Relaxed structures: P-3m1 Nd2O2S(01-11) on P4mm BaTiO3(100)

2 cells of Nd2O2S(01-11) on 4 of BaTiO3(100), with [2-1-10] along [001]; the film is strained by +4.3% and +2.0% in the plane and −2.0% along its normal. The learned potential PET-MAD placed the film on the substrate, for up to three pairs of terminations. DFT then relaxed up to 6 Å on each side of the interface, with the rest of the substrate held and the rest of the film rigid, and the same atoms of each slab alone.

The interface (20 Ba, 24 Nd, 84 O, 12 S and 20 Ti atoms), relaxed in r2SCAN+rVV10:
160
Lattice="0 4.0379 0 -15.9046 0 0 0 0 50.4" pbc="T T F"
O -13.924 1.968 7.041
O -9.947 1.968 7.041
O -5.971 1.968 7.041
O -1.995 1.968 7.041
Ba -15.895 0.02 7.086
Ba -11.919 0.02 7.086
Ba -7.943 0.02 7.086
Ba -3.966 0.02 7.086
Ti -13.901 2.074 8.934
Ti -9.925 2.074 8.934
Ti -5.949 2.074 8.934
Ti -1.972 2.074 8.934
O -13.919 3.969 8.944
O -9.942 3.969 8.944
O -5.966 3.969 8.944
O -1.99 3.969 8.944
O -11.937 1.98 8.952
O -7.961 1.98 8.952
O -3.985 1.98 8.952
O -0.009 1.98 8.952
Ba -15.901 0.014 10.992
Ba -11.925 0.014 10.992
Ba -7.949 0.014 10.992
Ba -3.973 0.014 10.992
O -13.919 1.972 10.981
O -9.943 1.972 10.981
O -5.966 1.972 10.981
O -1.99 1.972 10.981
O -11.928 1.974 12.952
O -7.952 1.974 12.952
O -3.976 1.974 12.952
O 0 1.974 12.952
Ti -13.917 2.087 12.952
Ti -9.94 2.087 12.952
Ti -5.964 2.087 12.952
Ti -1.988 2.087 12.952
O -13.917 3.953 12.952
O -9.94 3.953 12.952
O -5.964 3.953 12.952
O -1.988 3.953 12.952
Ba -11.928 0.013 14.94
Ba -7.952 0.013 14.94
Ba -3.976 0.013 14.94
Ba 0 0.013 14.94
O -13.917 1.974 14.94
O -9.94 1.974 14.94
O -5.964 1.974 14.94
O -1.988 1.974 14.94
O -11.928 1.974 16.928
O -7.952 1.974 16.928
O -3.976 1.974 16.928
O 0 1.974 16.928
Ti -13.917 2.087 16.928
Ti -9.94 2.087 16.928
Ti -5.964 2.087 16.928
Ti -1.988 2.087 16.928
O -13.917 3.953 16.928
O -9.94 3.953 16.928
O -5.964 3.953 16.928
O -1.988 3.953 16.928
Ba -11.928 0.013 18.916
Ba -7.952 0.013 18.916
Ba -3.976 0.013 18.916
Ba 0 0.013 18.916
O -13.917 1.974 18.916
O -9.94 1.974 18.916
O -5.964 1.974 18.916
O -1.988 1.974 18.916
O -15.894 1.945 20.924
O -11.921 1.976 20.906
O -7.949 1.995 20.918
O -3.968 1.958 20.891
Ti -13.915 2.08 20.902
Ti -9.958 2.134 20.899
Ti -5.97 2.11 20.901
Ti -2.007 2.064 20.894
O -13.908 3.921 20.913
O -1.987 3.904 20.902
O -9.949 3.983 20.892
O -5.957 3.957 20.896
Ba -7.966 0.085 22.902
O -2.034 1.845 22.888
O -13.856 1.904 22.901
O -5.896 2.013 22.879
O -9.968 2.125 22.896
Ba -3.997 4.023 22.919
Ba -0.019 3.978 22.901
Ba -11.94 0.023 22.965
O -15.861 1.932 24.801
Ti -2.07 1.907 24.847
Ti -14.037 2.033 24.835
O -7.863 2.009 24.834
Ti -6.045 2.228 24.835
O -13.941 3.831 24.836
O -5.953 4.011 24.762
O -9.863 0.254 24.89
Ti -9.996 2.084 24.856
O -1.942 3.72 24.888
O -3.95 1.829 25.125
O -11.858 2.119 25.117
O -1.664 1.462 26.698
O -9.599 2.526 26.709
Nd -8.489 0.54 27.123
Nd -0.553 3.451 27.124
S -14.204 1.356 27.345
S -6.239 2.644 27.391
Nd -3.832 1.191 27.535
Nd -11.776 2.783 27.529
O -10.749 0.71 28.233
O -2.797 3.272 28.237
O -8.054 0.796 29.461
O -0.101 3.19 29.454
Nd -14.937 1.144 30.182
Nd -6.986 2.854 30.188
S -4.612 1.022 30.347
S -12.572 2.973 30.338
Nd -10.232 0.836 30.496
Nd -2.281 3.134 30.498
O -1.206 1.106 31.202
O -9.162 2.858 31.202
O -14.435 1.001 32.481
O -6.483 3.02 32.481
Nd -5.367 1.054 33.188
Nd -13.319 3.073 33.188
S -11.003 0.985 33.339
S -3.05 3.004 33.339
Nd -0.732 0.924 33.492
Nd -8.684 2.943 33.492
O -7.57 0.975 34.203
O -15.522 2.994 34.203
O -4.875 1.001 35.482
O -12.827 3.02 35.482
Nd -11.711 1.054 36.189
Nd -3.759 3.073 36.189
S -1.443 0.985 36.34
S -9.395 3.004 36.34
Nd -7.076 0.924 36.493
Nd -15.028 2.943 36.493
O -13.915 0.975 37.203
O -5.962 2.994 37.203
O -11.269 0.998 38.54
O -3.317 3.017 38.54
Nd -2.206 0.998 39.231
Nd -10.158 3.017 39.231
S -7.824 0.985 39.42
S -15.776 3.004 39.42
Nd -13.457 0.984 39.62
Nd -5.505 3.003 39.62
O -4.383 0.992 40.347
O -12.335 3.011 40.347
O -1.68 0.99 41.516
O -9.633 3.009 41.516
Nd -8.591 0.993 42.264
Nd -0.638 3.012 42.264
S -14.241 0.987 42.593
S -6.289 3.006 42.593
Nd -3.863 0.989 42.664
Nd -11.815 3.008 42.664
O -10.726 0.991 43.185
O -2.773 3.009 43.185

The strained slab of P-3m1 Nd2O2S(01-11) alone (24 Nd, 24 O and 12 S atoms), relaxed in r2SCAN+rVV10:
60
Lattice="0 4.0379 0 -15.9046 0 0 0 0 30.24" pbc="T T F"
O -1.738 0.973 6.963
O -9.69 2.993 6.963
S -14.119 0.974 7.52
Nd -8.65 0.974 7.48
S -6.167 2.993 7.52
Nd -0.698 2.992 7.48
Nd -3.882 0.973 7.877
Nd -11.835 2.993 7.877
O -10.801 0.973 8.576
O -2.849 2.992 8.576
O -8.066 0.971 9.731
O -0.114 2.99 9.731
Nd -14.918 0.977 10.408
Nd -6.966 2.996 10.407
S -4.623 0.976 10.627
S -12.576 2.995 10.627
Nd -10.237 0.964 10.814
Nd -2.284 2.983 10.814
O -1.202 0.961 11.474
O -9.155 2.98 11.474
O -14.436 0.991 12.757
O -6.484 3.01 12.757
Nd -5.368 1.044 13.464
Nd -13.32 3.062 13.464
S -11.004 0.975 13.615
S -3.051 2.994 13.615
Nd -0.732 0.913 13.768
Nd -8.685 2.932 13.768
O -7.571 0.965 14.478
O -15.523 2.984 14.478
O -4.876 0.991 15.758
O -12.828 3.01 15.758
Nd -11.712 1.044 16.465
Nd -3.76 3.062 16.465
S -1.443 0.975 16.616
S -9.396 2.994 16.616
Nd -7.077 0.913 16.769
Nd -15.029 2.932 16.769
O -13.915 0.965 17.479
O -5.963 2.984 17.479
O -11.27 0.988 18.815
O -3.317 3.007 18.815
Nd -2.207 0.988 19.507
Nd -10.159 3.006 19.507
S -7.825 0.975 19.696
S -15.777 2.994 19.696
Nd -13.458 0.974 19.896
Nd -5.506 2.993 19.896
O -4.383 0.982 20.622
O -12.336 3.001 20.622
O -1.681 0.98 21.792
O -9.633 2.999 21.792
Nd -8.591 0.983 22.539
Nd -0.639 3.001 22.539
S -14.242 0.977 22.869
Nd -3.864 0.979 22.94
Nd -11.816 2.998 22.94
S -6.29 2.996 22.869
O -10.726 0.98 23.461
O -2.774 2.999 23.461

The interface (20 Ba, 24 Nd, 84 O, 12 S and 20 Ti atoms), relaxed in r2SCAN+rVV10:
160
Lattice="0 4.0379 0 -15.9046 0 0 0 0 50.4" pbc="T T F"
O -15.808 1.929 6.708
O -11.832 1.929 6.708
O -7.856 1.929 6.708
O -3.88 1.929 6.708
O -13.87 3.887 6.73
O -9.893 3.887 6.73
O -5.917 3.887 6.73
O -1.941 3.887 6.73
Ti -13.992 2.096 6.84
Ti -10.016 2.096 6.84
Ti -6.04 2.096 6.84
Ti -2.064 2.096 6.84
Ba -11.947 0.009 8.641
Ba -7.971 0.009 8.641
Ba -3.995 0.009 8.641
Ba -0.019 0.009 8.641
O -13.894 1.966 8.72
O -9.918 1.966 8.72
O -5.942 1.966 8.72
O -1.965 1.966 8.72
O -15.856 1.962 10.708
O -11.88 1.962 10.708
O -7.904 1.962 10.708
O -3.928 1.962 10.708
Ti -13.986 2.101 10.726
Ti -10.009 2.101 10.726
Ti -6.033 2.101 10.726
Ti -2.057 2.101 10.726
O -13.897 3.935 10.71
O -9.921 3.935 10.71
O -5.945 3.935 10.71
O -1.969 3.935 10.71
Ba -11.928 0.013 12.694
Ba -7.952 0.013 12.694
Ba -3.976 0.013 12.694
Ba 0 0.013 12.694
O -13.917 1.974 12.694
O -9.94 1.974 12.694
O -5.964 1.974 12.694
O -1.988 1.974 12.694
O -11.928 1.974 14.682
O -7.952 1.974 14.682
O -3.976 1.974 14.682
O 0 1.974 14.682
Ti -13.917 2.087 14.682
Ti -9.94 2.087 14.682
Ti -5.964 2.087 14.682
Ti -1.988 2.087 14.682
O -13.917 3.953 14.682
O -9.94 3.953 14.682
O -5.964 3.953 14.682
O -1.988 3.953 14.682
Ba -11.928 0.013 16.67
Ba -7.952 0.013 16.67
Ba -3.976 0.013 16.67
Ba 0 0.013 16.67
O -13.917 1.974 16.67
O -9.94 1.974 16.67
O -5.964 1.974 16.67
O -1.988 1.974 16.67
O -11.928 1.974 18.658
O -7.952 1.974 18.658
O -3.976 1.974 18.658
O 0 1.974 18.658
Ti -13.917 2.087 18.658
Ti -9.94 2.087 18.658
Ti -5.964 2.087 18.658
Ti -1.988 2.087 18.658
O -13.917 3.953 18.658
O -9.94 3.953 18.658
O -5.964 3.953 18.658
O -1.988 3.953 18.658
Ba -11.927 0.022 20.619
Ba -7.954 0.028 20.622
O -1.986 1.94 20.646
O -13.922 1.963 20.633
O -9.937 2.013 20.647
O -5.972 1.982 20.633
Ba -3.978 4.037 20.62
Ba -0.001 4.031 20.623
O -11.921 2.004 22.627
O -3.981 1.966 22.627
O -13.936 3.946 22.635
O -5.986 3.983 22.633
O -0.01 1.948 22.657
O -7.968 2.01 22.66
Ti -1.98 2.014 22.68
Ti -13.922 2.068 22.67
Ti -9.932 2.141 22.678
Ti -5.973 2.084 22.67
O -1.983 3.897 22.665
O -9.933 4.032 22.653
Ba -11.933 0.088 24.455
Ba -7.949 0.093 24.541
Ba -15.897 3.966 24.541
Ba -3.993 3.963 24.456
O -2.005 1.808 24.633
O -13.904 1.928 24.582
O -5.95 2.03 24.588
O -9.957 2.159 24.651
O -11.457 0.753 27.003
O -3.505 3.211 26.996
Nd -2.43 1.231 27.425
Nd -10.38 2.733 27.415
S -7.953 0.916 27.592
S -0.004 3.049 27.585
Nd -13.614 0.918 27.87
Nd -5.661 3.043 27.864
O -4.632 1.091 28.539
O -12.586 2.872 28.54
O -1.887 1.053 29.717
O -9.838 2.906 29.715
Nd -8.763 0.909 30.415
Nd -0.811 3.063 30.417
S -14.352 0.955 30.612
S -6.398 3.015 30.61
Nd -4.063 1.019 30.78
Nd -12.012 2.927 30.779
O -10.943 0.905 31.46
O -2.992 3.036 31.461
O -8.265 0.991 32.739
O -0.313 3.01 32.739
Nd -15.102 1.043 33.446
Nd -7.149 3.062 33.446
S -4.833 0.974 33.597
S -12.786 2.993 33.597
Nd -10.467 0.913 33.75
Nd -2.514 2.932 33.75
O -1.401 0.964 34.46
O -9.353 2.983 34.46
O -14.61 0.991 35.74
O -6.658 3.01 35.74
Nd -5.542 1.043 36.447
Nd -13.494 3.062 36.447
S -11.178 0.974 36.598
S -3.225 2.993 36.598
Nd -0.906 0.913 36.751
Nd -8.859 2.932 36.751
O -7.745 0.964 37.461
O -15.697 2.983 37.461
O -5.099 0.988 38.798
O -13.052 3.007 38.798
Nd -11.941 0.987 39.489
Nd -3.989 3.006 39.489
S -1.655 0.975 39.678
S -9.607 2.994 39.678
Nd -7.288 0.973 39.878
Nd -15.24 2.992 39.878
O -14.118 0.982 40.605
O -6.165 3 40.605
O -11.415 0.98 41.774
O -3.463 2.999 41.774
Nd -2.421 0.982 42.521
Nd -10.373 3.001 42.521
Nd -13.598 0.978 42.922
S -8.072 0.977 42.851
Nd -5.646 2.997 42.922
S -0.119 2.996 42.851
O -4.556 0.98 43.443
O -12.508 2.999 43.443
